Relaxed crystal structures

NaPN2 (I-42d), relaxed in r2SCAN:
{"group": "I-42d", "cell": {"a": 4.959, "c": 6.983}, "sites": [["P", "4a", 0, 0, 0], ["Na", "4b", 0, 0, 0.5], ["N", "8d", 0.1259, 0.25, 0.125]]}

NaReN2 (P63/mmc), relaxed in r2SCAN:
{"group": "P6_3/mmc", "cell": {"a": 2.847, "c": 11.888}, "sites": [["Na", "2a", 0, 0, 0], ["Re", "2d", "1/3", "2/3", 0.75], ["N", "4f", "1/3", "2/3", 0.1454]]}

NaReN2 (P-6m2), relaxed in r2SCAN:
{"group": "P-6m2", "cell": {"a": 2.845, "c": 5.981}, "sites": [["Re", "1a", 0, 0, 0], ["N", "2h", "1/3", "2/3", 0.208], ["Na", "1f", "2/3", "1/3", 0.5]]}

NaReN2 (R3m), relaxed in r2SCAN:
{"group": "R3m", "cell": {"a": 2.844, "c": 17.986}, "sites": [["Re", "3a", 0, 0, 0], ["N", "3a", 0, 0, 0.2639], ["N", "3a", 0, 0, 0.4025], ["Na", "3a", 0, 0, 0.8314]]}

NaReN2 (P63/mmc), relaxed in r2SCAN:
{"group": "P6_3/mmc", "cell": {"a": 2.84, "c": 12.099}, "sites": [["Na", "2a", 0, 0, 0], ["Re", "2b", 0, 0, 0.25], ["N", "4f", "1/3", "2/3", 0.1468]]}
